Relaxed structures from a DFT study of gaseous AlBr3(SMe2); name: tribromo(dimethyl sulfide)aluminium

They can include metastable forms and fragments. An ion may have rearranged or come apart. Learned potentials proposed many of the starting structures.

The neutral form of AlBr3(SMe2) (1 Al, 3 Br, 2 C, 6 H and 1 S atoms, singlet), relaxed in ωB97X-D3(BJ):
13
pbc="F F F"
Al -1.352 0.695 1.213
Br -0.439 2.654 0.516
Br -3.418 0.266 0.405
Br -0.888 0.132 3.352
C -0.254 -0.398 -1.646
S -0.091 -0.935 0.059
C 1.592 -0.445 0.442
H 0 0.667 -1.732
H -1.305 -0.551 -1.927
H 0.395 -1.015 -2.281
H 2.288 -1.065 -0.138
H 1.737 -0.625 1.516
H 1.734 0.621 0.224

The cation of AlBr3(SMe2) (1 Al, 3 Br, 2 C, 6 H and 1 S atoms, charge +1, doublet), relaxed in ωB97X-D3(BJ):
13
pbc="F F F"
Al 1.405 0.306 1.224
Br 2.749 0.847 -0.601
Br 1.758 2.589 1.489
Br 1.892 -1.279 2.665
C -0.936 1.077 -0.93
S -0.78 0.062 0.546
C -0.778 -1.617 -0.106
H -0.17 0.816 -1.671
H -1.944 0.922 -1.337
H -0.827 2.125 -0.619
H -1.775 -1.819 -0.52
H -0.587 -2.292 0.739
H -0.007 -1.739 -0.879

The anion of AlBr3(SMe2) (1 Al, 3 Br, 2 C, 6 H and 1 S atoms, charge -1, doublet), relaxed in ωB97X-D3(BJ):
13
pbc="F F F"
Al -1.684 0.77 1.19
Br -0.129 2.454 0.787
Br -3.605 1.36 0.027
Br -2.126 0.619 3.452
C -0.686 -0.763 -1.259
S -0.931 -1.19 0.491
C 2.767 -0.298 0.043
H 0.045 0.051 -1.368
H -1.634 -0.457 -1.725
H -0.303 -1.652 -1.782
H 3.805 -0.269 -0.299
H 2.26 -1.252 0.198
H 2.221 0.626 0.245

The neutral form of AlBr2(SMe2) (1 Al, 2 Br, 2 C, 6 H and 1 S atoms, doublet), relaxed in ωB97X-D3(BJ):
12
pbc="F F F"
Al -2.154 -0.46 -0.54
Br -3.005 -1.049 1.512
Br -0.938 -2.154 -1.532
C 0.712 1.105 -1.134
S -0.34 0.9 0.309
C 0.62 -0.283 1.265
H 1.642 1.584 -0.832
H 0.901 0.137 -1.596
H 0.181 1.75 -1.833
H 1.545 0.193 1.591
H 0.822 -1.167 0.663
H 0.014 -0.555 2.127

The cation of AlBr2(SMe2) (1 Al, 2 Br, 2 C, 6 H and 1 S atoms, charge +1, singlet), relaxed in ωB97X-D3(BJ):
12
pbc="F F F"
Al -1.881 -0.816 -0.365
Br -2.624 -1.883 1.39
Br -2.26 -0.87 -2.516
C 0.836 0.784 -1.201
S -0.311 0.76 0.194
C 0.64 -0.002 1.527
H 1.63 1.488 -0.953
H 1.241 -0.208 -1.392
H 0.28 1.144 -2.065
H 1.428 0.698 1.802
H 1.06 -0.956 1.213
H -0.04 -0.14 2.367

The anion of AlBr2(SMe2) (1 Al, 2 Br, 2 C, 6 H and 1 S atoms, charge -1, singlet), relaxed in ωB97X-D3(BJ):
12
pbc="F F F"
Al -2.599 -0.469 -0.79
Br -2.864 -1.228 1.57
Br -0.873 -2.179 -1.453
C 0.776 1.121 -1.107
S -0.253 1.045 0.364
C 0.616 -0.235 1.272
H 1.78 1.478 -0.866
H 0.816 0.134 -1.572
H 0.3 1.817 -1.798
H 1.62 0.098 1.545
H 0.653 -1.144 0.669
H 0.028 -0.438 2.166
